Relaxed surfaces of Ba10TiZr4S20 (I4/m)

Miller indices refer to the conventional cell with roughly a = 11.0 Å, c = 15.7 Å. A slab's termination, or an adsorbate's site, needn't be the most stable one. Unless it was free, the lattice is the bulk crystal's, which may come from another functional.

A (001) slab (20 Ba, 40 S, 2 Ti and 8 Zr atoms), relaxed in r2SCAN+rVV10:
70
Lattice="10.9551 0 0 0 10.9551 0 0 0 28.7977" pbc="T T F"
S 0 0 7.837
S 6.599 2.183 7.85
S 2.183 4.356 7.85
S 8.772 6.599 7.85
S 4.356 8.772 7.85
Ba 3.358 1.113 8.27
Ba 9.842 3.358 8.27
Ba 5.478 5.478 8.302
Ba 1.113 7.597 8.27
Ba 7.597 9.842 8.27
Ti 0 0 10.142
S 8.856 1.053 10.391
S 1.053 2.099 10.391
Zr 6.645 2.178 10.415
Zr 2.178 4.31 10.415
Zr 8.777 6.645 10.415
Zr 4.31 8.777 10.415
S 9.902 8.856 10.391
S 2.099 9.902 10.391
S 5.478 0 10.466
S 4.411 3.266 10.456
S 7.689 4.411 10.456
S 0 5.478 10.466
S 3.266 6.544 10.456
S 6.544 7.689 10.456
Ba 3.199 1.057 12.723
Ba 9.899 3.199 12.723
Ba 1.057 7.756 12.723
Ba 7.756 9.899 12.723
Ba 5.478 5.478 12.759
S 0 0 12.993
S 6.655 2.176 13.013
S 2.176 4.3 13.013
S 8.779 6.655 13.013
S 4.3 8.779 13.013
S 3.302 1.177 15.785
S 9.778 3.302 15.785
S 5.478 5.478 15.805
S 1.177 7.654 15.785
S 7.654 9.778 15.785
Ba 0 0 16.039
Ba 6.534 2.278 16.075
Ba 2.278 4.421 16.075
Ba 8.677 6.534 16.075
Ba 4.421 8.677 16.075
S 5.478 0 18.332
S 8.743 1.067 18.341
S 1.067 2.212 18.341
S 0 5.478 18.332
S 9.888 8.743 18.341
S 2.212 9.888 18.341
Zr 3.299 1.168 18.382
Zr 9.787 3.299 18.382
S 4.424 3.378 18.406
S 7.577 4.424 18.406
S 3.378 6.531 18.406
S 6.531 7.577 18.406
Zr 1.168 7.656 18.382
Zr 7.656 9.787 18.382
Ti 5.478 5.478 18.656
Ba 0 0 20.496
Ba 6.591 2.119 20.528
Ba 2.119 4.364 20.528
Ba 8.836 6.591 20.528
Ba 4.364 8.836 20.528
S 3.295 1.121 20.947
S 9.834 3.295 20.947
S 1.121 7.66 20.947
S 7.66 9.834 20.947
S 5.478 5.478 20.961

A (110) slab (20 Ba, 40 S, 2 Ti and 8 Zr atoms), relaxed in r2SCAN+rVV10 with the first 30 atoms held:
70
Lattice="11.0245 0 0 -0.1383 11.0236 0 0 0 31.3488" pbc="T T F"
S 2.722 2.756 12.576
S 8.165 8.268 12.576
S 6.204 2.616 13.325
Zr 4.381 4.437 13.298
S 2.538 6.237 13.325
Ba 8.362 0.456 13.362
Ba 0.351 8.367 13.362
S 6.007 6.083 14.134
S 0.525 0.531 14.204
Ba 3.745 0.64 14.902
Ba 0.593 3.752 14.902
S 9.472 5.924 14.923
Zr 7.657 7.754 14.938
S 5.805 9.545 14.923
S 3.817 3.865 15.646
S 9.309 9.426 15.702
Ti 0 0 16.449
S 9.252 1.75 16.449
Ba 7.041 3.933 16.449
Ba 3.845 7.09 16.449
S 1.634 9.274 16.449
S 1.577 1.597 17.195
S 7.07 7.159 17.251
S 5.081 1.478 17.975
Zr 3.229 3.27 17.96
S 1.415 5.1 17.975
Ba 10.293 7.271 17.996
Ba 7.142 10.384 17.996
S 10.362 10.492 18.694
S 4.879 4.941 18.764
S 9.575 9.696 7.885
S 6.403 3.538 8.281
S 3.457 6.447 8.281
Ti 5.444 5.512 8.828
Ba 9.203 1.511 9.008
Ba 1.395 9.221 9.008
S 1.621 1.642 9.291
S 6.994 7.082 9.305
Zr 8.705 8.815 9.935
Ba 4.822 1.722 10.411
Ba 1.662 4.843 10.411
S 10.58 7.067 10.383
S 6.934 10.668 10.383
S 4.893 4.955 10.947
S 10.299 10.429 11.123
Zr 1.079 1.093 11.639
S 10.251 2.93 11.739
S 2.801 10.287 11.739
Ba 8.18 5.198 11.903
Ba 5.095 8.244 11.903
S 8.319 4.744 19.525
S 4.639 8.378 19.525
Ba 10.532 2.634 19.552
Ba 2.502 10.565 19.552
Zr 6.482 6.564 19.72
S 2.656 2.69 20.27
S 8.179 8.282 20.404
Zr 9.917 10.042 20.996
S 7.994 0.529 21.065
Ba 5.801 2.795 21.097
Ba 2.722 5.836 21.097
S 0.429 8 21.065
S 6.07 6.147 22.102
S 0.44 0.445 22.249
Ba 9.299 6.002 22.194
Ba 5.885 9.374 22.194
S 3.952 0.418 22.341
S 0.368 3.957 22.341
Zr 2.271 2.299 22.634
S 3.812 3.86 23.467

A (120) slab (50 Ba, 100 S, 5 Ti and 20 Zr atoms), relaxed in r2SCAN+rVV10:
175
Lattice="15.6884 0 0 0 24.4963 0 0 0 25.7665" pbc="T T F"
S 7.844 4.887 7.635
S 7.844 9.797 7.606
S 7.844 14.723 7.55
S 7.844 19.686 7.721
S 7.844 24.394 7.73
S 0 4.916 7.772
S 0 9.851 7.807
S 0 19.545 7.786
S 0 24.476 7.809
S 0 14.696 7.928
Zr 7.844 2.4 8.013
Zr 7.844 12.268 7.995
Zr 7.844 17.198 7.995
Zr 7.844 7.342 8.09
S 5.303 2.42 8.2
S 10.386 2.42 8.2
S 5.297 12.264 8.239
S 10.391 12.264 8.239
S 5.298 17.155 8.217
S 10.39 17.155 8.217
S 5.405 22.037 8.22
Ti 7.844 22.05 8.163
S 10.284 22.037 8.22
Ba 2.294 2.434 8.297
Ba 13.394 2.434 8.297
Ba 2.294 7.379 8.309
S 5.296 7.355 8.27
S 10.392 7.355 8.27
Ba 13.394 7.379 8.309
Ba 2.294 12.27 8.341
Ba 13.394 12.27 8.341
Ba 2.294 17.124 8.327
Ba 13.395 17.124 8.327
Ba 2.349 22.033 8.321
Ba 13.339 22.033 8.321
Zr 0 4.916 10.287
Zr 0 9.86 10.336
Ti 0 14.701 10.299
Zr 0 19.539 10.302
Zr 0 24.473 10.344
S 7.844 2.464 10.415
S 2.57 4.909 10.393
Ba 5.66 4.9 10.372
Ba 10.028 4.9 10.372
S 13.119 4.909 10.393
S 2.571 9.825 10.423
Ba 5.664 9.8 10.384
Ba 10.025 9.8 10.384
S 13.117 9.825 10.423
S 7.844 12.268 10.407
S 2.478 14.702 10.432
Ba 5.631 14.702 10.371
Ba 10.057 14.702 10.371
S 13.211 14.702 10.432
S 7.844 17.118 10.402
S 2.574 19.574 10.402
Ba 5.673 19.595 10.363
Ba 10.016 19.595 10.363
S 13.114 19.574 10.402
S 0 22.009 10.447
S 7.844 22.044 10.424
S 2.579 24.478 10.404
Ba 5.674 24.491 10.364
Ba 10.014 24.491 10.364
S 13.109 24.478 10.404
S 0 2.448 10.46
S 7.844 7.347 10.504
S 0 7.381 10.48
S 0 12.339 10.5
S 0 17.063 10.488
S 7.844 0.033 12.883
Ba 2.21 2.427 12.872
Ba 13.478 2.427 12.872
S 5.261 2.483 12.884
Zr 7.844 2.511 12.893
S 10.427 2.483 12.884
S 0 4.891 12.871
S 7.844 4.983 12.888
Ba 2.255 7.349 12.883
S 5.349 7.349 12.883
Ti 7.844 7.349 12.883
S 10.34 7.349 12.883
Ba 13.434 7.349 12.883
S 7.844 9.715 12.879
S 0 9.806 12.895
S 5.261 12.215 12.883
Zr 7.844 12.187 12.874
S 10.427 12.215 12.883
Ba 2.21 12.271 12.895
Ba 13.478 12.271 12.895
S 0 14.71 12.85
S 7.844 14.665 12.883
Ba 2.208 17.138 12.885
S 5.26 17.13 12.876
Zr 7.844 17.126 12.871
S 10.429 17.13 12.876
Ba 13.48 17.138 12.885
S 0 19.597 12.883
S 7.844 19.597 12.883
Ba 2.208 22.056 12.881
S 5.26 22.064 12.89
Zr 7.844 22.068 12.895
S 10.429 22.064 12.89
Ba 13.48 22.056 12.881
S 0 24.484 12.916
S 0 2.359 15.266
S 2.571 4.872 15.344
S 13.117 4.872 15.344
S 0 7.317 15.287
S 7.844 7.351 15.263
S 0 12.25 15.306
S 7.844 17.15 15.342
S 0 17.185 15.32
S 0 22.131 15.278
S 2.478 24.492 15.335
S 13.211 24.492 15.335
S 7.844 2.43 15.36
Zr 0 4.837 15.431
Ba 5.664 4.897 15.383
Ba 10.025 4.897 15.383
S 2.57 9.789 15.373
Ba 5.66 9.798 15.395
Ba 10.028 9.798 15.395
S 13.119 9.789 15.373
S 7.844 12.234 15.351
Zr 0 14.721 15.423
S 2.579 14.716 15.362
Ba 5.674 14.703 15.403
Ba 10.014 14.703 15.403
S 13.109 14.716 15.362
S 2.574 19.62 15.365
Ba 5.673 19.599 15.404
Ba 10.016 19.599 15.404
S 13.114 19.62 15.365
S 7.844 22.076 15.364
Ba 5.631 24.493 15.395
Ba 10.057 24.493 15.395
Zr 0 9.782 15.48
Zr 0 19.655 15.465
Ti 0 24.494 15.467
Ba 2.294 2.427 17.426
Ba 13.394 2.427 17.426
Ba 2.349 17.161 17.446
Ba 13.339 17.161 17.446
Ba 2.294 22.07 17.44
Ba 13.395 22.07 17.44
S 5.297 2.434 17.527
S 10.391 2.434 17.527
Ba 2.294 7.319 17.458
S 5.296 7.343 17.496
S 10.392 7.343 17.496
Ba 13.394 7.319 17.458
Ba 2.294 12.264 17.47
Ba 13.394 12.264 17.47
S 5.405 17.157 17.546
S 10.284 17.157 17.546
S 5.298 22.039 17.55
S 10.39 22.039 17.55
S 5.303 12.278 17.567
S 10.386 12.278 17.567
Ti 7.844 17.144 17.604
Zr 7.844 7.356 17.676
S 0 0.002 17.839
Zr 7.844 2.429 17.772
Zr 7.844 12.298 17.754
Zr 7.844 21.996 17.772
S 0 4.847 17.959
S 0 9.782 17.994
S 0 14.718 17.958
S 7.844 14.8 18.036
S 7.844 19.508 18.045
S 0 19.649 17.981
S 7.844 9.811 18.131
S 7.844 4.901 18.16
S 7.844 24.471 18.216

A (001) slab (30 Ba, 60 S, 3 Ti and 12 Zr atoms), relaxed in r2SCAN+rVV10 with the first 35 atoms held:
105
Lattice="10.9551 0 0 0 10.9551 0 0 0 36.642" pbc="T T F"
S 3.288 1.13 15.744
S 9.825 3.288 15.744
S 1.13 7.667 15.744
S 7.667 9.825 15.744
S 5.478 5.478 15.83
Ba 0 0 16.075
Ba 6.566 2.201 16.106
Ba 2.201 4.389 16.106
Ba 8.754 6.566 16.106
Ba 4.389 8.754 16.106
S 5.478 0 18.321
S 8.751 1.069 18.321
Zr 3.296 1.159 18.321
S 1.069 2.204 18.321
Zr 9.796 3.296 18.321
S 4.418 3.362 18.321
S 7.593 4.418 18.321
S 0 5.478 18.321
Ti 5.478 5.478 18.321
S 3.362 6.537 18.321
S 6.537 7.593 18.321
Zr 1.159 7.659 18.321
S 9.886 8.751 18.321
Zr 7.659 9.796 18.321
S 2.204 9.886 18.321
Ba 6.566 2.201 20.536
Ba 2.201 4.389 20.536
Ba 8.754 6.566 20.536
Ba 4.389 8.754 20.536
Ba 0 0 20.567
S 5.478 5.478 20.812
S 3.288 1.13 20.898
S 9.825 3.288 20.898
S 1.13 7.667 20.898
S 7.667 9.825 20.898
S 0 0 7.848
S 6.596 2.175 7.848
S 2.175 4.359 7.848
S 8.78 6.596 7.848
S 4.359 8.78 7.848
Ba 3.356 1.109 8.265
Ba 9.846 3.356 8.265
Ba 5.478 5.478 8.288
Ba 1.109 7.599 8.265
Ba 7.599 9.846 8.265
Ti 0 0 10.162
S 8.853 1.056 10.389
S 1.056 2.102 10.389
Zr 6.643 2.179 10.416
S 4.411 3.269 10.444
Zr 2.179 4.312 10.416
S 7.686 4.411 10.444
S 3.269 6.544 10.444
Zr 8.776 6.643 10.416
S 6.544 7.686 10.444
Zr 4.312 8.776 10.416
S 9.899 8.853 10.389
S 2.102 9.899 10.389
S 5.478 0 10.472
S 0 5.478 10.472
Ba 3.195 1.059 12.701
Ba 9.897 3.195 12.701
Ba 5.478 5.478 12.74
Ba 1.059 7.76 12.701
Ba 7.76 9.897 12.701
S 0 0 12.978
S 6.65 2.197 13.015
S 2.197 4.305 13.015
S 8.758 6.65 13.015
S 4.305 8.758 13.015
S 6.65 2.197 23.627
S 2.197 4.305 23.627
S 8.758 6.65 23.627
S 4.305 8.758 23.627
S 0 0 23.664
Ba 3.195 1.059 23.94
Ba 9.897 3.195 23.94
Ba 5.478 5.478 23.902
Ba 1.059 7.76 23.94
Ba 7.76 9.897 23.94
S 5.478 0 26.17
Zr 6.643 2.179 26.226
S 4.411 3.269 26.198
Zr 2.179 4.312 26.226
S 7.686 4.411 26.198
S 0 5.478 26.17
S 3.269 6.544 26.198
Zr 8.776 6.643 26.226
S 6.544 7.686 26.198
Zr 4.312 8.776 26.226
S 8.853 1.056 26.253
S 1.056 2.102 26.253
S 9.899 8.853 26.253
S 2.102 9.899 26.253
Ti 0 0 26.48
Ba 3.356 1.109 28.377
Ba 9.846 3.356 28.377
Ba 5.478 5.478 28.354
Ba 1.109 7.599 28.377
Ba 7.599 9.846 28.377
S 0 0 28.794
S 6.596 2.175 28.794
S 2.175 4.359 28.794
S 8.78 6.596 28.794
S 4.359 8.78 28.794
